Relaxed structures: Fm-3m Pt(111) on I4/mcm Cr5B3(112)

14 cells of Pt(111) on 2 of Cr5B3(112), with [2-1-1] along [1-31]; the film is strained by +3.6% and −2.2% in the plane and −0.9% along its normal. The learned potential PET-MAD placed the film on the substrate, for up to three pairs of terminations. DFT then relaxed up to 6 Å on each side of the interface, with the rest of the substrate held and the rest of the film rigid, and the same atoms of each slab alone.

The interface (B48Cr80Pt84), relaxed in r2SCAN+rVV10:
212
Lattice="6.2281 7.6429 0 -6.2281 7.6429 0 0 0 38.4" pbc="T T F"
B -1.962 2.751 7.145
B -1.962 8.719 7.145
B 4.266 8.719 7.145
B -1.962 10.394 7.145
Cr -3.869 9.556 7.245
Cr 2.36 9.556 7.245
Cr 0.005 1.912 7.435
B 1.188 3.731 7.388
B -5.041 7.741 7.386
B 1.188 7.741 7.386
Cr 0.005 9.555 7.435
B 1.188 11.374 7.388
B -1.422 5.733 7.863
B -1.422 13.376 7.863
Cr -3.054 4.392 7.994
Cr 3.174 4.392 7.994
Cr -3.054 7.074 7.996
Cr 3.174 7.074 7.996
Cr 0.836 5.734 8.224
Cr 0.836 13.377 8.224
Cr -0.739 3.856 8.478
Cr -0.739 7.611 8.476
Cr 5.489 7.611 8.476
Cr -0.739 11.499 8.478
Cr -2.291 9.554 9.125
Cr 3.937 9.554 9.125
Cr 1.569 3.197 9.381
Cr -4.658 8.266 9.382
Cr 1.57 8.266 9.382
Cr 1.569 10.84 9.381
B -0.176 1.911 9.483
B -0.176 9.554 9.483
Cr -1.56 5.732 10.015
Cr 4.668 5.732 10.015
B -2.706 3.832 10.142
B 0.379 4.83 10.128
B 0.379 6.633 10.128
B -2.706 7.633 10.142
B 3.522 7.633 10.142
B -2.706 11.475 10.142
B 0.379 12.473 10.128
B 0.379 14.276 10.128
Cr -3.884 5.733 10.295
Cr 2.344 5.733 10.295
B 0.915 1.911 10.909
B 0.915 9.554 10.909
Cr -0.766 3.245 11.019
Cr -0.765 8.218 11.018
Cr 5.463 8.218 11.018
Cr -0.767 10.888 11.019
Cr -3.153 9.555 11.271
Cr 3.075 9.555 11.271
Cr 1.541 3.83 11.677
Cr -4.687 7.636 11.679
Cr 1.541 7.636 11.679
Cr 1.541 11.473 11.677
Cr 0.034 5.732 12.069
Cr 0.034 13.375 12.069
Cr -2.381 4.422 12.286
Cr -2.381 7.042 12.286
Cr 3.847 7.042 12.286
Cr -2.381 12.065 12.286
B -4.071 5.732 12.456
B 2.157 5.732 12.456
Cr 0.771 1.911 13.017
Cr 0.771 9.554 13.017
B -0.403 3.822 13.168
B -0.403 7.643 13.168
B 5.825 7.643 13.168
B -3.517 8.652 13.168
B 2.711 8.652 13.168
B -3.517 10.456 13.168
B 2.711 10.456 13.168
B -0.403 11.464 13.168
Cr -1.576 9.552 13.331
Cr 4.649 9.555 13.333
B -2.956 5.734 13.866
B 3.264 5.73 13.865
Cr -4.652 7.041 14.044
Cr 1.577 12.072 14.046
Cr 1.573 4.419 14.05
Cr 1.576 7.042 14.056
Cr -0.841 5.731 14.293
Cr -0.842 13.38 14.278
Cr -2.332 3.826 14.676
Cr -2.326 7.644 14.672
Cr 3.893 7.64 14.665
Cr -2.331 11.46 14.665
Cr -3.85 9.556 15.096
Cr 2.372 9.553 15.102
Cr -0.046 0.617 15.312
Cr -0.052 3.217 15.329
Cr -0.034 8.252 15.334
Cr -0.034 10.848 15.309
B -1.724 9.556 15.503
B 4.485 9.557 15.507
Cr -3.125 5.742 15.987
Cr 3.098 5.718 15.976
B -4.3 7.663 16.135
B 1.919 3.786 16.164
B -1.181 4.819 16.236
B -1.165 6.644 16.231
B 5.031 6.631 16.202
B 1.912 7.661 16.184
B 1.916 11.464 16.153
B -1.192 12.466 16.187
Cr 0.744 5.717 16.33
Cr 0.725 13.396 16.283
B -0.616 1.912 16.927
Cr -2.332 8.231 17.036
Cr 3.866 8.19 17.021
B -0.601 9.562 16.951
Cr -2.343 10.892 17.041
Cr -2.38 3.242 17.057
Cr -4.668 9.514 17.382
Cr 1.575 9.597 17.422
Cr 0.074 11.516 17.636
Cr 0.132 7.645 17.746
Cr 6.212 7.639 17.694
Cr 0.067 3.806 17.769
Cr 2.248 4.475 18.146
Cr -1.637 5.739 18.069
Cr 4.622 5.675 18.071
Cr 2.329 6.843 18.136
Cr -3.97 6.986 18.112
Cr 2.23 12.229 18.128
B 0.477 5.73 18.61
B 0.524 13.472 18.553
Pt -1.098 1.878 18.992
Pt -0.704 9.652 19.088
Pt -3.063 8.617 19.695
Pt 1.582 8.438 19.844
Pt 2.897 10.655 19.835
Pt 1.326 2.822 19.883
Pt 4.072 7.279 19.95
Pt -2.318 11.588 19.911
Pt -0.876 4.328 20.11
Pt -0.715 7.048 20.111
Pt -5.547 7.437 20.095
Pt 0.427 12.045 20.081
Pt -3.17 5.829 20.156
Pt 1.756 5.599 20.309
Pt -1.594 9.754 22.01
Pt -0.326 2.654 22.236
Pt -4.316 8.725 22.204
Pt 3.277 9.197 22.162
Pt 2.417 3.788 22.302
Pt -2.576 4.249 22.323
Pt -4.815 5.908 22.342
Pt 5.474 7.6 22.328
Pt 0.588 8.127 22.33
Pt 1.045 10.77 22.282
Pt -1.172 12.475 22.271
Pt 0.087 5.425 22.415
Pt 2.928 6.566 22.406
Pt -2.157 7.079 22.372
Pt 0.332 1.199 24.529
Pt -1.901 2.809 24.531
Pt 0.776 3.896 24.546
Pt -1.037 8.278 24.532
Pt 1.666 9.36 24.54
Pt -3.218 9.89 24.487
Pt -0.591 10.957 24.511
Pt 3.435 4.988 24.566
Pt -1.518 5.536 24.576
Pt 1.199 6.637 24.578
Pt -3.742 7.188 24.554
Pt 3.888 7.77 24.586
Pt 2.064 12.077 24.565
Pt -0.165 13.721 24.568
Pt 1.36 2.422 26.771
Pt -0.864 4.059 26.771
Pt 1.805 5.151 26.771
Pt -3.089 5.697 26.771
Pt 4.474 6.243 26.771
Pt -0.42 6.789 26.771
Pt -5.313 7.335 26.771
Pt 2.249 7.881 26.771
Pt -2.644 8.427 26.771
Pt 4.919 8.973 26.771
Pt 0.025 9.519 26.771
Pt 2.694 10.611 26.771
Pt -2.199 11.156 26.771
Pt 0.47 12.248 26.771
Pt -0.255 2.564 28.996
Pt 2.414 3.656 28.996
Pt -2.479 4.202 28.996
Pt 0.19 5.294 28.996
Pt -4.704 5.84 28.996
Pt 2.859 6.386 28.996
Pt -2.035 6.931 28.996
Pt 5.528 7.478 28.996
Pt 0.635 8.023 28.996
Pt -4.259 8.569 28.996
Pt 3.304 9.115 28.996
Pt -1.59 9.661 28.996
Pt 1.079 10.753 28.996
Pt -1.145 12.391 28.996
Pt 0.358 1.066 31.257
Pt -1.866 2.704 31.257
Pt 0.803 3.796 31.257
Pt 3.472 4.888 31.257
Pt -1.421 5.434 31.257
Pt 1.248 6.526 31.257
Pt -3.646 7.071 31.257
Pt 3.917 7.617 31.257
Pt -0.976 8.163 31.257
Pt 1.693 9.255 31.257
Pt -3.201 9.801 31.257
Pt -0.532 10.893 31.257
Pt 2.138 11.985 31.257
Pt -0.087 13.623 31.257

The strained slab of Fm-3m Pt(111) alone (Pt84), relaxed in r2SCAN+rVV10:
84
Lattice="6.2281 7.6429 0 -6.2281 7.6429 0 0 0 25.6" pbc="T T F"
Pt 1.297 2.545 7.236
Pt -0.928 4.184 7.235
Pt 1.742 5.275 7.235
Pt -3.154 5.82 7.235
Pt 4.411 6.367 7.235
Pt -0.482 6.913 7.235
Pt -5.377 7.459 7.235
Pt 2.187 8.005 7.235
Pt -2.707 8.55 7.235
Pt 4.854 9.096 7.235
Pt -0.038 9.642 7.235
Pt 2.631 10.735 7.235
Pt -2.26 11.281 7.235
Pt 0.406 12.372 7.234
Pt -0.317 2.672 9.495
Pt 2.353 3.763 9.495
Pt -2.541 4.309 9.495
Pt 0.13 5.401 9.495
Pt -4.766 5.947 9.495
Pt 2.798 6.493 9.495
Pt -2.096 7.038 9.495
Pt 5.466 7.585 9.495
Pt 0.573 8.131 9.496
Pt -4.321 8.676 9.495
Pt 3.242 9.223 9.496
Pt -1.652 9.768 9.495
Pt 1.018 10.86 9.495
Pt -1.206 12.498 9.496
Pt 0.299 1.166 11.709
Pt -1.925 2.804 11.709
Pt 0.744 3.896 11.709
Pt 3.413 4.987 11.709
Pt -1.48 5.533 11.709
Pt 1.189 6.625 11.709
Pt -3.704 7.171 11.709
Pt 3.858 7.717 11.709
Pt -1.036 8.262 11.709
Pt 1.634 9.355 11.709
Pt -3.26 9.9 11.709
Pt -0.591 10.992 11.709
Pt 2.079 12.084 11.709
Pt -0.145 13.722 11.709
Pt 1.354 2.396 13.914
Pt -0.87 4.034 13.914
Pt 1.799 5.126 13.914
Pt -3.094 5.672 13.914
Pt 4.468 6.218 13.914
Pt -0.425 6.764 13.914
Pt -5.319 7.31 13.914
Pt 2.244 7.856 13.914
Pt -2.649 8.402 13.914
Pt 4.913 8.947 13.914
Pt 0.02 9.493 13.914
Pt 2.689 10.585 13.914
Pt -2.204 11.131 13.914
Pt 0.465 12.223 13.914
Pt -0.26 2.539 16.139
Pt 2.409 3.631 16.139
Pt -2.485 4.177 16.139
Pt 0.184 5.269 16.139
Pt -4.709 5.814 16.139
Pt 2.853 6.36 16.139
Pt -2.04 6.906 16.139
Pt 5.523 7.452 16.139
Pt 0.629 7.998 16.139
Pt -4.264 8.544 16.139
Pt 3.298 9.09 16.139
Pt -1.595 9.636 16.139
Pt 1.074 10.728 16.139
Pt -1.15 12.366 16.139
Pt 0.353 1.041 18.399
Pt -1.871 2.679 18.399
Pt 0.798 3.771 18.399
Pt 3.467 4.862 18.399
Pt -1.427 5.408 18.399
Pt 1.243 6.5 18.399
Pt -3.651 7.046 18.399
Pt 3.912 7.592 18.399
Pt -0.982 8.138 18.399
Pt 1.687 9.23 18.399
Pt -3.206 9.776 18.399
Pt -0.537 10.868 18.399
Pt 2.132 11.96 18.399
Pt -0.092 13.597 18.399

The interface (B48Cr80Pt84), relaxed in r2SCAN+rVV10:
212
Lattice="6.2281 7.6429 0 -6.2281 7.6429 0 0 0 38.4" pbc="T T F"
B -3.67 9.553 7.04
B 2.558 9.553 7.04
Cr 0.762 3.066 7.403
Cr -5.466 8.397 7.404
Cr 0.762 8.397 7.404
Cr 0.762 10.709 7.403
Cr -1.533 1.914 7.539
Cr -1.533 9.557 7.539
Cr 2.985 3.787 7.903
Cr -3.239 7.679 7.902
Cr 2.989 7.679 7.902
Cr 2.985 11.43 7.903
Cr -4.664 5.731 8.305
Cr 1.564 5.731 8.305
Cr -0.791 4.384 8.526
B -2.471 5.733 8.483
B 3.757 5.733 8.483
Cr -0.791 7.082 8.523
Cr 5.437 7.082 8.523
Cr -0.791 12.027 8.526
Cr -3.871 9.553 9.221
Cr 2.357 9.553 9.221
B -1.952 2.817 9.37
B 1.153 3.81 9.385
B -5.075 7.653 9.387
B 1.153 7.653 9.387
B -1.951 8.648 9.37
B 4.277 8.648 9.37
B -1.952 10.46 9.37
B 1.153 11.453 9.385
Cr -0.018 1.912 9.562
Cr -0.018 9.555 9.562
B -1.419 5.733 10.045
B -1.419 13.376 10.045
Cr -3.106 4.441 10.209
Cr 3.122 4.441 10.209
Cr -3.106 7.024 10.21
Cr 3.122 7.024 10.21
Cr 0.743 5.733 10.439
Cr 0.743 13.376 10.439
Cr -0.797 3.829 10.865
Cr -0.797 7.638 10.864
Cr 5.431 7.638 10.864
Cr -0.797 11.472 10.865
Cr -2.3 9.554 11.277
Cr 3.929 9.554 11.277
Cr 1.515 3.222 11.494
Cr -4.714 8.242 11.493
Cr 1.514 8.242 11.493
Cr 1.515 10.864 11.494
B -0.18 1.911 11.674
B -0.18 9.554 11.674
Cr -1.574 5.732 12.213
Cr 4.654 5.732 12.213
B -2.748 3.821 12.365
B 0.366 4.83 12.365
B 0.366 6.634 12.365
B -2.748 7.643 12.365
B 3.48 7.643 12.365
B -2.748 11.464 12.365
B 0.366 12.473 12.365
B 0.366 14.277 12.365
Cr -3.922 5.732 12.517
Cr 2.307 5.732 12.517
B 0.92 1.911 13.077
B 0.92 9.554 13.077
Cr -0.77 3.221 13.248
Cr -0.77 8.243 13.248
Cr 5.458 8.243 13.248
Cr -0.77 10.864 13.248
Cr -3.185 9.554 13.465
Cr 3.043 9.554 13.465
Cr 1.533 3.82 13.868
Cr -4.692 7.649 13.866
Cr 1.531 7.645 13.869
Cr 1.537 11.458 13.867
Cr 0.023 5.732 14.292
Cr 0.022 13.375 14.28
Cr -2.374 4.425 14.495
Cr -2.374 7.036 14.486
Cr 3.839 7.055 14.518
Cr -2.384 12.058 14.517
B -4.073 5.732 14.651
B 2.148 5.732 14.664
Cr 0.765 1.918 15.236
Cr 0.759 9.552 15.245
B -0.429 3.831 15.412
B -0.43 7.633 15.412
B 5.807 7.645 15.372
B -3.501 8.645 15.376
B 2.715 8.656 15.382
B -3.506 10.459 15.378
B 2.725 10.464 15.386
B -0.42 11.465 15.393
Cr -1.561 9.552 15.532
Cr 4.665 9.558 15.539
B -2.948 5.732 16.058
B 3.259 5.733 16.061
Cr 1.543 4.425 16.245
Cr -4.675 7.043 16.215
Cr 1.538 7.039 16.246
Cr 1.554 12.072 16.215
Cr -0.848 13.383 16.476
Cr -0.822 5.728 16.566
Cr -2.327 3.828 16.943
Cr -2.319 7.641 16.911
Cr 3.842 7.67 16.957
Cr -2.377 11.443 16.965
Cr -3.86 9.552 17.216
Cr 2.345 9.555 17.229
Cr -0.058 0.659 17.428
Cr -0.09 3.24 17.524
Cr -0.099 8.219 17.529
Cr -0.07 10.823 17.48
B 4.465 9.526 17.835
B -1.76 9.584 17.836
Cr 3.123 5.74 18.097
Cr -3.194 5.753 18.089
B 1.972 3.795 18.274
B -4.331 7.677 18.277
B 1.951 7.661 18.27
B 1.921 11.473 18.25
Cr 0.686 13.383 18.259
B 5.06 6.749 18.409
B -1.175 12.383 18.42
B -1.225 4.833 18.532
Cr 0.79 5.738 18.488
B -1.226 6.638 18.544
Pt -2.565 8.355 19.408
Pt 3.575 10.647 19.445
Pt 1.216 1.98 19.504
Pt 1.149 9.431 19.523
Pt 5.008 8.414 19.798
Pt -1.338 10.696 19.849
Pt -0.258 3.996 20.203
Pt 2.419 4.412 20.216
Pt 2.582 7.234 20.217
Pt -4.795 7.012 20.299
Pt -0.214 7.344 20.267
Pt 1.294 11.992 20.265
Pt -1.2 13.387 20.252
Pt -2.356 5.612 20.407
Pt 0.454 2.088 22.198
Pt -0.879 9.235 22.231
Pt -3.476 8.206 22.334
Pt 3.929 8.641 22.274
Pt 1.74 10.213 22.271
Pt -1.885 3.678 22.368
Pt -3.099 10.812 22.407
Pt -0.459 11.908 22.428
Pt 0.849 4.815 22.5
Pt -4.04 5.461 22.527
Pt 3.49 5.889 22.479
Pt 1.281 7.545 22.521
Pt -0.094 14.714 22.454
Pt -1.313 6.535 22.613
Pt -1.163 2.223 24.583
Pt -5.177 8.276 24.613
Pt 2.404 8.828 24.649
Pt 0.176 10.443 24.64
Pt 2.809 11.516 24.643
Pt 1.492 3.299 24.655
Pt -0.77 4.935 24.697
Pt 1.912 6.054 24.718
Pt -2.997 6.64 24.707
Pt 4.575 7.186 24.666
Pt -0.281 7.762 24.713
Pt -2.485 9.351 24.654
Pt -2.067 12.072 24.681
Pt 0.56 13.184 24.69
Pt -0.576 0.771 26.89
Pt -0.131 3.501 26.89
Pt 2.538 4.593 26.89
Pt -2.356 5.138 26.89
Pt 0.313 6.23 26.89
Pt -4.58 6.776 26.89
Pt 2.983 7.322 26.89
Pt -1.911 7.868 26.89
Pt 0.758 8.96 26.89
Pt -4.135 9.506 26.89
Pt 3.428 10.052 26.89
Pt -1.466 10.598 26.89
Pt 1.203 11.69 26.89
Pt -1.021 13.327 26.89
Pt 0.478 2.006 29.115
Pt -1.746 3.643 29.115
Pt 0.923 4.735 29.115
Pt -3.971 5.281 29.115
Pt 3.592 5.827 29.115
Pt -1.302 6.373 29.115
Pt 1.368 7.465 29.115
Pt -3.526 8.011 29.115
Pt 4.037 8.556 29.115
Pt -0.857 9.102 29.115
Pt 1.813 10.194 29.115
Pt -3.081 10.74 29.115
Pt -0.412 11.832 29.115
Pt 0.033 14.562 29.115
Pt -1.133 2.145 31.375
Pt 1.536 3.237 31.375
Pt -0.688 4.875 31.375
Pt 1.981 5.967 31.375
Pt -2.912 6.513 31.375
Pt 4.65 7.059 31.375
Pt -0.243 7.605 31.375
Pt -5.137 8.15 31.375
Pt 2.426 8.696 31.375
Pt -2.468 9.242 31.375
Pt 0.202 10.334 31.375
Pt 2.871 11.426 31.375
Pt -2.023 11.972 31.375
Pt 0.647 13.064 31.375

The interface (B48Cr80Pt84), relaxed in r2SCAN+rVV10:
212
Lattice="6.2281 7.6429 0 -6.2281 7.6429 0 0 0 38.4" pbc="T T F"
Cr -4.58 5.732 7.083
Cr 1.648 5.732 7.083
Cr -0.724 4.448 7.161
B -2.379 5.733 7.168
B 3.849 5.733 7.168
Cr -0.725 7.016 7.163
Cr 5.503 7.016 7.163
Cr -0.724 12.091 7.161
B -1.919 2.771 7.787
B -1.922 8.694 7.787
B 4.306 8.694 7.787
B -1.919 10.414 7.787
B 1.112 3.775 7.946
B -5.115 7.69 7.945
B 1.113 7.689 7.945
B 1.112 11.418 7.946
Cr -3.875 9.554 8.016
Cr 2.353 9.554 8.016
Cr 0.001 1.911 8.097
Cr 0.001 9.554 8.097
Cr -3.092 4.359 8.605
Cr 3.136 4.359 8.605
B -1.422 5.731 8.625
Cr -3.092 7.106 8.607
Cr 3.136 7.106 8.607
B -1.423 13.374 8.625
Cr 0.792 5.732 8.981
Cr 0.793 13.376 8.981
Cr -0.778 7.651 9.347
Cr 5.45 7.651 9.347
Cr -0.778 3.815 9.351
Cr -0.778 11.457 9.351
Cr -2.28 9.555 9.79
Cr 3.948 9.555 9.79
Cr 1.525 3.218 10.04
Cr -4.704 8.246 10.04
Cr 1.524 8.246 10.04
Cr 1.525 10.861 10.04
B -0.171 1.911 10.194
B -0.171 9.554 10.194
Cr -1.571 5.732 10.739
Cr 4.658 5.732 10.739
B -2.728 3.825 10.849
B -2.727 7.64 10.848
B 3.501 7.64 10.848
B -2.728 11.468 10.849
B 0.371 4.826 10.893
B 0.37 6.637 10.893
B 0.371 12.469 10.893
B 0.37 14.28 10.893
Cr -3.905 5.733 11.03
Cr 2.323 5.733 11.03
B 0.923 1.911 11.61
B 0.923 9.554 11.61
Cr -0.77 3.221 11.768
Cr -0.77 8.243 11.768
Cr 5.458 8.243 11.768
Cr -0.77 10.864 11.768
Cr -3.185 9.554 11.985
Cr 3.043 9.554 11.985
Cr 1.539 3.821 12.394
Cr -4.689 7.643 12.394
Cr 1.539 7.643 12.394
Cr 1.539 11.464 12.394
Cr 0.034 5.732 12.803
Cr 0.034 13.375 12.803
Cr -2.381 4.422 13.02
Cr -2.381 7.042 13.02
Cr 3.847 7.042 13.02
Cr -2.381 12.065 13.02
B -4.071 5.732 13.19
B 2.157 5.732 13.19
Cr 0.766 1.907 13.755
Cr 0.762 9.559 13.768
B -0.406 3.82 13.911
B -0.412 7.643 13.917
B 5.815 7.637 13.911
B -3.511 8.65 13.901
B 2.711 8.662 13.912
B -3.51 10.451 13.902
B 2.709 10.459 13.915
B -0.41 11.471 13.93
Cr -1.576 9.56 14.08
Cr 4.649 9.558 14.076
B -2.965 5.733 14.582
B 3.258 5.732 14.6
Cr 1.573 4.415 14.748
Cr -4.661 7.04 14.765
Cr 1.564 7.052 14.761
Cr 1.558 12.065 14.789
Cr -0.844 5.726 15.005
Cr -0.862 13.38 15.023
Cr -2.337 3.827 15.429
Cr -2.326 7.645 15.421
Cr 3.86 7.647 15.434
Cr -2.356 11.462 15.441
Cr -3.858 9.528 15.821
Cr 2.361 9.575 15.847
Cr -0.068 0.593 16.047
Cr -0.041 3.21 16.065
Cr -0.069 8.265 16.072
Cr -0.074 10.864 16.107
B 4.497 9.546 16.267
B -1.766 9.554 16.329
Cr -3.073 5.746 16.655
Cr 3.085 5.74 16.722
B 1.955 3.82 16.814
Cr 0.764 5.74 16.883
B -4.285 7.598 16.859
B 1.942 7.669 16.863
B 1.951 11.488 16.946
B -1.136 4.84 16.997
B -1.184 6.582 17.003
B 5.002 6.626 17.009
B -1.241 12.52 17.006
Cr 0.721 13.395 16.968
B -0.616 1.891 17.747
Cr -2.259 3.276 17.768
Cr -2.329 8.085 17.842
Cr 3.908 8.221 17.833
B -0.71 9.554 17.808
Cr 1.504 1.86 17.936
Cr -2.387 10.976 17.861
Cr 1.447 9.552 18.094
Cr -6.051 7.516 18.314
Cr 0.184 7.557 18.305
Cr 0.08 11.604 18.344
Cr 0.299 3.873 18.373
Pt -3.753 4.989 18.93
Pt 1.962 5.67 19.171
Pt -3.939 7.924 19.891
Pt -1.419 9.462 19.886
Pt 3.326 9.707 19.944
Pt -0.148 1.718 19.99
Pt 2.216 3.077 19.995
Pt -1.494 6.775 20.01
Pt -1.374 4.198 20.059
Pt 4.128 7.164 20.058
Pt -1.796 12.15 20.088
Pt 0.401 13.619 20.187
Pt 1.316 8.037 20.307
Pt 0.96 10.781 20.401
Pt 1.025 4.194 22.183
Pt 3.276 5.742 22.283
Pt -4.238 6.296 22.321
Pt 5.574 7.378 22.346
Pt -2.134 8.014 22.305
Pt -4.77 9.099 22.289
Pt -2.515 10.684 22.328
Pt -1.14 2.532 22.354
Pt -1.602 5.327 22.386
Pt 2.943 8.461 22.424
Pt 2.543 11.235 22.419
Pt -0.237 12.239 22.431
Pt 0.634 6.798 22.452
Pt 0.155 9.465 22.485
Pt 0.502 2.635 24.587
Pt -2.166 3.721 24.632
Pt 2.688 4.265 24.568
Pt 0.051 5.318 24.624
Pt -2.673 6.457 24.608
Pt 2.287 6.97 24.627
Pt -5.303 7.542 24.595
Pt 4.534 8.631 24.618
Pt -3.104 9.183 24.576
Pt 1.83 9.695 24.634
Pt -0.884 10.792 24.636
Pt 1.369 12.434 24.62
Pt -1.307 13.535 24.604
Pt -0.45 8.043 24.652
Pt -0.128 1.125 26.835
Pt 2.096 2.763 26.835
Pt -0.573 3.854 26.835
Pt -3.242 4.946 26.835
Pt 1.651 5.492 26.835
Pt -1.018 6.584 26.835
Pt 3.876 7.13 26.835
Pt -3.687 7.676 26.835
Pt 1.206 8.222 26.835
Pt -1.463 9.314 26.835
Pt 3.431 9.86 26.835
Pt 0.762 10.951 26.835
Pt -1.908 12.043 26.835
Pt 0.317 13.681 26.835
Pt -1.182 2.359 29.06
Pt 1.042 3.997 29.06
Pt -1.627 5.089 29.06
Pt 3.266 5.635 29.06
Pt -4.296 6.181 29.06
Pt 0.597 6.727 29.06
Pt 5.491 7.272 29.06
Pt -2.072 7.818 29.06
Pt 2.821 8.364 29.06
Pt -4.741 8.91 29.06
Pt 0.152 9.456 29.06
Pt -2.517 10.548 29.06
Pt 2.377 11.094 29.06
Pt -0.293 12.186 29.06
Pt 0.429 2.499 31.32
Pt -2.241 3.591 31.32
Pt 2.653 4.137 31.32
Pt -0.016 5.229 31.32
Pt -2.686 6.321 31.32
Pt 2.208 6.866 31.32
Pt -5.355 7.412 31.32
Pt -0.461 7.958 31.32
Pt 4.432 8.504 31.32
Pt -3.13 9.05 31.32
Pt 1.763 9.596 31.32
Pt -0.906 10.688 31.32
Pt 1.318 12.326 31.32
Pt -1.351 13.418 31.32
